Relaxed crystal structures

YInS3 (P21/m), relaxed in HSE06+D3:
{"group": "P2_1/m", "cell": {"a": 6.564, "b": 3.996, "c": 10.196, "beta": 101.83}, "sites": [["Y", "2e", 0.0068, 0.25, 0.3327], ["In", "2e", 0.4813, 0.25, 0.8137], ["S", "2e", 0.2285, 0.25, 0.583], ["S", "2e", 0.6815, 0.25, 0.1104], ["S", "2e", 0.8319, 0.25, 0.7848]]}

Y12BiIn11S36 (Pm), relaxed in HSE06+D3:
{"group": "Pm", "cell": {"a": 10.912, "b": 12.033, "c": 13.243, "beta": 114.28}, "sites": [["Y", "1a", 0, 0, 0], ["Y", "1a", 0.0003, 0, 0.4982], ["Y", "1b", 0.3336, 0.5, 0.6739], ["Y", "1b", 0.338, 0.5, 0.1772], ["Y", "2c", 0.0011, 0.334, 0.0009], ["Y", "2c", 0.3358, 0.165, 0.1696], ["Y", "2c", 0.3366, 0.1674, 0.6762], ["Y", "2c", 0.9982, 0.3333, 0.4983], ["Bi", "1a", 0.4987, 0, 0.5031], ["In", "1a", 0.4806, 0, 0.0022], ["In", "1b", 0.852, 0.5, 0.6703], ["In", "1b", 0.8545, 0.5, 0.171], ["In", "2c", 0.4796, 0.3354, 0.5036], ["In", "2c", 0.4816, 0.3353, 0.003], ["In", "2c", 0.854, 0.1666, 0.1702], ["In", "2c", 0.8559, 0.1715, 0.6743], ["S", "1a", 0.2469, 0, 0.0081], ["S", "1a", 0.254, 0, 0.5196], ["S", "1a", 0.4526, 0, 0.8139], ["S", "1a", 0.469, 0, 0.2967], ["S", "1a", 0.7782, 0, 0.052], ["S", "1a", 0.7799, 0, 0.5589], ["S", "1b", 0.0816, 0.5, 0.6563], ["S", "1b", 0.0851, 0.5, 0.1592], ["S", "1b", 0.5571, 0.5, 0.6229], ["S", "1b", 0.5592, 0.5, 0.1237], ["S", "1b", 0.8836, 0.5, 0.3595], ["S", "1b", 0.8869, 0.5, 0.8602], ["S", "2c", 0.0815, 0.1659, 0.6565], ["S", "2c", 0.0855, 0.1659, 0.1585], ["S", "2c", 0.2499, 0.3328, 0.5161], ["S", "2c", 0.2522, 0.3354, 0.0164], ["S", "2c", 0.4474, 0.3303, 0.3145], ["S", "2c", 0.4483, 0.3354, 0.8141], ["S", "2c", 0.5576, 0.1679, 0.1185], ["S", "2c", 0.5629, 0.1796, 0.6339], ["S", "2c", 0.7771, 0.3337, 0.551], ["S", "2c", 0.7791, 0.3337, 0.0524], ["S", "2c", 0.8841, 0.166, 0.3592], ["S", "2c", 0.8851, 0.1675, 0.8622]]}

Y12In11AsS36 (Pm), relaxed in HSE06+D3:
{"group": "Pm", "cell": {"a": 10.814, "b": 12.057, "c": 13.157, "beta": 113.26}, "sites": [["Y", "1a", 0, 0, 0], ["Y", "1a", 0.0018, 0, 0.5008], ["Y", "1b", 0.331, 0.5, 0.1803], ["Y", "1b", 0.3344, 0.5, 0.6825], ["Y", "2c", 0.0018, 0.3333, 0.5], ["Y", "2c", 0.3328, 0.1666, 0.18], ["Y", "2c", 0.3351, 0.1668, 0.6821], ["Y", "2c", 0.9964, 0.3311, 0.9993], ["In", "1a", 0.4885, 0, 0.0103], ["In", "1a", 0.4883, 0, 0.5095], ["In", "1b", 0.8459, 0.5, 0.6712], ["In", "2c", 0.49, 0.3336, 0.5112], ["In", "2c", 0.4935, 0.3344, 0.0142], ["In", "2c", 0.8459, 0.1666, 0.6694], ["In", "2c", 0.847, 0.1645, 0.1725], ["As", "1b", 0.8478, 0.5, 0.1676], ["S", "1a", 0.2552, 0, 0.0226], ["S", "1a", 0.2571, 0, 0.5245], ["S", "1a", 0.4469, 0, 0.3179], ["S", "1a", 0.4495, 0, 0.819], ["S", "1a", 0.7743, 0, 0.0523], ["S", "1a", 0.7749, 0, 0.551], ["S", "1b", 0.0635, 0.5, 0.1569], ["S", "1b", 0.0777, 0.5, 0.6566], ["S", "1b", 0.5605, 0.5, 0.6301], ["S", "1b", 0.5627, 0.5, 0.1342], ["S", "1b", 0.8874, 0.5, 0.863], ["S", "1b", 0.904, 0.5, 0.3576], ["S", "2c", 0.0784, 0.1658, 0.1579], ["S", "2c", 0.0789, 0.1671, 0.6575], ["S", "2c", 0.2547, 0.3351, 0.025], ["S", "2c", 0.2578, 0.3333, 0.5255], ["S", "2c", 0.4419, 0.334, 0.3183], ["S", "2c", 0.4446, 0.3335, 0.8208], ["S", "2c", 0.5587, 0.166, 0.13], ["S", "2c", 0.5603, 0.1664, 0.6287], ["S", "2c", 0.7749, 0.327, 0.0514], ["S", "2c", 0.7749, 0.3341, 0.5511], ["S", "2c", 0.8864, 0.1654, 0.8609], ["S", "2c", 0.886, 0.1663, 0.3636]]}

Y12In11AlS36 (Pm), relaxed in HSE06+D3:
{"group": "Pm", "cell": {"a": 10.95, "b": 11.941, "c": 13.067, "beta": 114.36}, "sites": [["Y", "1a", 0, 0, 0], ["Y", "1a", 0.0021, 0, 0.5015], ["Y", "1b", 0.3357, 0.5, 0.1719], ["Y", "1b", 0.337, 0.5, 0.6734], ["Y", "2c", 0.3353, 0.1666, 0.1713], ["Y", "2c", 0.3368, 0.1673, 0.6734], ["Y", "2c", 0.9981, 0.333, 0.0008], ["Y", "2c", 0.9996, 0.3343, 0.4954], ["In", "1a", 0.4806, 0, 0.5014], ["In", "1a", 0.4816, 0, 0.0015], ["In", "1b", 0.8572, 0.5, 0.6706], ["In", "2c", 0.478, 0.3365, 0.0022], ["In", "2c", 0.4806, 0.3333, 0.5014], ["In", "2c", 0.8561, 0.1699, 0.172], ["In", "2c", 0.8574, 0.168, 0.6711], ["Al", "1b", 0.8835, 0.5, 0.1741], ["S", "1a", 0.2489, 0, 0.0101], ["S", "1a", 0.2503, 0, 0.5121], ["S", "1a", 0.4555, 0, 0.3117], ["S", "1a", 0.4571, 0, 0.8122], ["S", "1a", 0.7802, 0, 0.0537], ["S", "1a", 0.7804, 0, 0.5525], ["S", "1b", 0.0858, 0.5, 0.6573], ["S", "1b", 0.0874, 0.5, 0.1651], ["S", "1b", 0.5563, 0.5, 0.1249], ["S", "1b", 0.5583, 0.5, 0.6217], ["S", "1b", 0.8819, 0.5, 0.8601], ["S", "1b", 0.8962, 0.5, 0.3464], ["S", "2c", 0.0869, 0.1662, 0.1616], ["S", "2c", 0.0876, 0.1689, 0.6607], ["S", "2c", 0.2461, 0.3334, 0.0103], ["S", "2c", 0.2507, 0.3332, 0.512], ["S", "2c", 0.4545, 0.333, 0.3116], ["S", "2c", 0.4595, 0.3338, 0.8143], ["S", "2c", 0.5584, 0.1668, 0.6216], ["S", "2c", 0.5578, 0.1681, 0.12], ["S", "2c", 0.7792, 0.3341, 0.5492], ["S", "2c", 0.7886, 0.3477, 0.0657], ["S", "2c", 0.8784, 0.1651, 0.3609], ["S", "2c", 0.8788, 0.1672, 0.8602]]}

PrY11In12S36 (Pm), relaxed in HSE06+D3:
{"group": "Pm", "cell": {"a": 10.918, "b": 12.035, "c": 13.14, "beta": 113.64}, "sites": [["Pr", "1a", 0, 0, 0], ["Y", "1a", 0.0012, 0, 0.5145], ["Y", "1b", 0.3351, 0.5, 0.6902], ["Y", "1b", 0.3363, 0.5, 0.1874], ["Y", "2c", 0.0018, 0.3337, 0.5137], ["Y", "2c", 0.003, 0.3355, 0.0121], ["Y", "2c", 0.3353, 0.1666, 0.6904], ["Y", "2c", 0.3373, 0.167, 0.1883], ["In", "1a", 0.4807, 0, 0.5164], ["In", "1a", 0.4999, 0, 0.0227], ["In", "1b", 0.8496, 0.5, 0.6821], ["In", "1b", 0.8535, 0.5, 0.1838], ["In", "2c", 0.4816, 0.3338, 0.5166], ["In", "2c", 0.4868, 0.3332, 0.0183], ["In", "2c", 0.8486, 0.1692, 0.6799], ["In", "2c", 0.8572, 0.1685, 0.1858], ["S", "1a", 0.2526, 0, 0.5321], ["S", "1a", 0.2641, 0, 0.0308], ["S", "1a", 0.4506, 0, 0.3268], ["S", "1a", 0.4515, 0, 0.8283], ["S", "1a", 0.7774, 0, 0.5648], ["S", "1a", 0.7782, 0, 0.0695], ["S", "1b", 0.0827, 0.5, 0.6723], ["S", "1b", 0.0846, 0.5, 0.1709], ["S", "1b", 0.5571, 0.5, 0.6357], ["S", "1b", 0.5599, 0.5, 0.1367], ["S", "1b", 0.8844, 0.5, 0.8729], ["S", "1b", 0.8885, 0.5, 0.3744], ["S", "2c", 0.0825, 0.1671, 0.673], ["S", "2c", 0.0852, 0.1697, 0.1709], ["S", "2c", 0.2533, 0.3334, 0.5318], ["S", "2c", 0.2547, 0.3331, 0.0289], ["S", "2c", 0.4507, 0.334, 0.3266], ["S", "2c", 0.4535, 0.3333, 0.8278], ["S", "2c", 0.5557, 0.1668, 0.6341], ["S", "2c", 0.5623, 0.1689, 0.1394], ["S", "2c", 0.7758, 0.3351, 0.561], ["S", "2c", 0.7804, 0.3336, 0.0654], ["S", "2c", 0.8712, 0.1777, 0.8676], ["S", "2c", 0.888, 0.1666, 0.3756]]}

LaY11In12S36 (Pm), relaxed in HSE06+D3:
{"group": "Pm", "cell": {"a": 10.913, "b": 12.051, "c": 13.142, "beta": 113.54}, "sites": [["La", "1a", 0, 0, 0], ["Y", "1a", 0.0027, 0, 0.5178], ["Y", "1b", 0.3361, 0.5, 0.6937], ["Y", "1b", 0.3381, 0.5, 0.1906], ["Y", "2c", 0.0034, 0.3336, 0.5166], ["Y", "2c", 0.0055, 0.3364, 0.0149], ["Y", "2c", 0.3365, 0.1665, 0.6941], ["Y", "2c", 0.3396, 0.1673, 0.1919], ["In", "1a", 0.4824, 0, 0.5198], ["In", "1a", 0.5023, 0, 0.0268], ["In", "1b", 0.8498, 0.5, 0.6844], ["In", "1b", 0.8545, 0.5, 0.1865], ["In", "2c", 0.4834, 0.334, 0.5201], ["In", "2c", 0.4902, 0.3332, 0.022], ["In", "2c", 0.8482, 0.17, 0.6819], ["In", "2c", 0.8592, 0.1686, 0.1884], ["S", "1a", 0.2544, 0, 0.5361], ["S", "1a", 0.2675, 0, 0.0351], ["S", "1a", 0.4511, 0, 0.3301], ["S", "1a", 0.452, 0, 0.8319], ["S", "1a", 0.7788, 0, 0.0726], ["S", "1a", 0.7785, 0, 0.5679], ["S", "1b", 0.0834, 0.5, 0.6748], ["S", "1b", 0.0863, 0.5, 0.1737], ["S", "1b", 0.5585, 0.5, 0.6392], ["S", "1b", 0.5624, 0.5, 0.1402], ["S", "1b", 0.8865, 0.5, 0.8756], ["S", "1b", 0.8916, 0.5, 0.3776], ["S", "2c", 0.083, 0.1672, 0.6758], ["S", "2c", 0.0866, 0.1701, 0.1725], ["S", "2c", 0.2552, 0.3334, 0.5357], ["S", "2c", 0.2574, 0.3332, 0.0324], ["S", "2c", 0.4511, 0.3343, 0.33], ["S", "2c", 0.4543, 0.3334, 0.831], ["S", "2c", 0.557, 0.1668, 0.6372], ["S", "2c", 0.5648, 0.1693, 0.1431], ["S", "2c", 0.7764, 0.3355, 0.5628], ["S", "2c", 0.7823, 0.3336, 0.0684], ["S", "2c", 0.8712, 0.1805, 0.8696], ["S", "2c", 0.8915, 0.1665, 0.3785]]}

Y12In11GaS36 (Pm), relaxed in HSE06+D3:
{"group": "Pm", "cell": {"a": 10.97, "b": 11.939, "c": 13.063, "beta": 114.46}, "sites": [["Y", "1a", 0, 0, 0], ["Y", "1a", 0.0021, 0, 0.5012], ["Y", "1b", 0.3361, 0.5, 0.171], ["Y", "1b", 0.337, 0.5, 0.6723], ["Y", "2c", 0, 0.3338, 0.4959], ["Y", "2c", 0.3352, 0.1667, 0.1706], ["Y", "2c", 0.3367, 0.1672, 0.6724], ["Y", "2c", 0.9989, 0.3333, 0.0008], ["In", "1a", 0.4801, 0, 0.0006], ["In", "1a", 0.4796, 0, 0.5005], ["In", "1b", 0.8583, 0.5, 0.6707], ["In", "2c", 0.4771, 0.3362, 0.0011], ["In", "2c", 0.4796, 0.3333, 0.5003], ["In", "2c", 0.8567, 0.1698, 0.1716], ["In", "2c", 0.8583, 0.1679, 0.6711], ["Ga", "1b", 0.8824, 0.5, 0.1751], ["S", "1a", 0.2481, 0, 0.0091], ["S", "1a", 0.2494, 0, 0.5108], ["S", "1a", 0.4555, 0, 0.311], ["S", "1a", 0.457, 0, 0.8116], ["S", "1a", 0.7805, 0, 0.0532], ["S", "1a", 0.7808, 0, 0.5522], ["S", "1b", 0.0866, 0.5, 0.6576], ["S", "1b", 0.0895, 0.5, 0.1648], ["S", "1b", 0.5554, 0.5, 0.1234], ["S", "1b", 0.5578, 0.5, 0.6207], ["S", "1b", 0.8812, 0.5, 0.8598], ["S", "1b", 0.8924, 0.5, 0.3479], ["S", "2c", 0.0875, 0.1664, 0.1617], ["S", "2c", 0.0883, 0.1685, 0.661], ["S", "2c", 0.2457, 0.3332, 0.009], ["S", "2c", 0.2499, 0.3333, 0.5106], ["S", "2c", 0.4553, 0.333, 0.311], ["S", "2c", 0.4593, 0.3337, 0.8133], ["S", "2c", 0.5572, 0.1679, 0.1193], ["S", "2c", 0.5578, 0.1668, 0.6208], ["S", "2c", 0.7799, 0.3341, 0.5492], ["S", "2c", 0.7877, 0.3467, 0.0638], ["S", "2c", 0.8785, 0.1652, 0.3605], ["S", "2c", 0.8789, 0.1674, 0.86]]}

Y11ScIn12S36 (Pm), relaxed in HSE06+D3:
{"group": "Pm", "cell": {"a": 10.943, "b": 11.94, "c": 13.089, "beta": 114.58}, "sites": [["Y", "1a", 0, 0, 0], ["Y", "1a", 0.001, 0, 0.4983], ["Y", "1b", 0.336, 0.5, 0.1723], ["Y", "2c", 0.0002, 0.3333, 0.0003], ["Y", "2c", 0.002, 0.3341, 0.4991], ["Y", "2c", 0.3362, 0.1671, 0.1713], ["Y", "2c", 0.3368, 0.1692, 0.6699], ["Sc", "1b", 0.3335, 0.5, 0.6645], ["In", "1a", 0.4768, 0, 0.9978], ["In", "1a", 0.4797, 0, 0.499], ["In", "1b", 0.8546, 0.5, 0.1695], ["In", "1b", 0.8729, 0.5, 0.6765], ["In", "2c", 0.4756, 0.3359, 0.9948], ["In", "2c", 0.4824, 0.3362, 0.5022], ["In", "2c", 0.8546, 0.1672, 0.1692], ["In", "2c", 0.8582, 0.1669, 0.6705], ["S", "1a", 0.2479, 0, 0.0099], ["S", "1a", 0.2493, 0, 0.5087], ["S", "1a", 0.4538, 0, 0.809], ["S", "1a", 0.4584, 0, 0.3104], ["S", "1a", 0.7777, 0, 0.0495], ["S", "1a", 0.78, 0, 0.5503], ["S", "1b", 0.0872, 0.5, 0.1621], ["S", "1b", 0.0981, 0.5, 0.6613], ["S", "1b", 0.5521, 0.5, 0.626], ["S", "1b", 0.5558, 0.5, 0.1185], ["S", "1b", 0.8783, 0.5, 0.3587], ["S", "1b", 0.8795, 0.5, 0.8598], ["S", "2c", 0.0875, 0.1668, 0.1617], ["S", "2c", 0.0884, 0.1667, 0.6597], ["S", "2c", 0.2477, 0.334, 0.01], ["S", "2c", 0.251, 0.3401, 0.5122], ["S", "2c", 0.444, 0.3436, 0.8035], ["S", "2c", 0.4572, 0.3334, 0.3125], ["S", "2c", 0.5545, 0.1687, 0.1153], ["S", "2c", 0.5581, 0.1669, 0.6195], ["S", "2c", 0.7768, 0.3336, 0.0482], ["S", "2c", 0.7824, 0.3364, 0.5536], ["S", "2c", 0.8803, 0.1675, 0.3588], ["S", "2c", 0.8814, 0.1667, 0.8594]]}

Y12In11SbS36 (Pm), relaxed in HSE06+D3:
{"group": "Pm", "cell": {"a": 10.874, "b": 12.028, "c": 13.232, "beta": 114.01}, "sites": [["Y", "1a", 0, 0, 0], ["Y", "1a", 0.0035, 0, 0.5023], ["Y", "1b", 0.3351, 0.5, 0.68], ["Y", "1b", 0.3372, 0.5, 0.1784], ["Y", "2c", 0.0008, 0.3331, 0.5009], ["Y", "2c", 0.0014, 0.3351, 0.0055], ["Y", "2c", 0.3359, 0.1663, 0.1774], ["Y", "2c", 0.3386, 0.1667, 0.6794], ["In", "1a", 0.485, 0, 0.007], ["In", "1a", 0.4878, 0, 0.5077], ["In", "1b", 0.854, 0.5, 0.174], ["In", "2c", 0.4852, 0.3297, 0.5052], ["In", "2c", 0.4858, 0.3334, 0.008], ["In", "2c", 0.853, 0.1652, 0.1735], ["In", "2c", 0.8555, 0.1651, 0.6732], ["Sb", "1b", 0.8373, 0.5, 0.6733], ["S", "1a", 0.2538, 0, 0.0195], ["S", "1a", 0.2569, 0, 0.5216], ["S", "1a", 0.4502, 0, 0.3173], ["S", "1a", 0.4529, 0, 0.8178], ["S", "1a", 0.7775, 0, 0.0531], ["S", "1a", 0.7795, 0, 0.554], ["S", "1b", 0.079, 0.5, 0.6573], ["S", "1b", 0.0879, 0.5, 0.1665], ["S", "1b", 0.56, 0.5, 0.1264], ["S", "1b", 0.5615, 0.5, 0.6222], ["S", "1b", 0.8703, 0.5, 0.8759], ["S", "1b", 0.8852, 0.5, 0.3631], ["S", "2c", 0.0834, 0.1654, 0.1596], ["S", "2c", 0.0857, 0.1671, 0.6601], ["S", "2c", 0.2537, 0.334, 0.0201], ["S", "2c", 0.2572, 0.3347, 0.522], ["S", "2c", 0.4519, 0.3326, 0.3162], ["S", "2c", 0.452, 0.3339, 0.8182], ["S", "2c", 0.5591, 0.1663, 0.1259], ["S", "2c", 0.5611, 0.1663, 0.6271], ["S", "2c", 0.7751, 0.3239, 0.5456], ["S", "2c", 0.7786, 0.3324, 0.057], ["S", "2c", 0.8889, 0.1652, 0.363], ["S", "2c", 0.8894, 0.169, 0.8627]]}
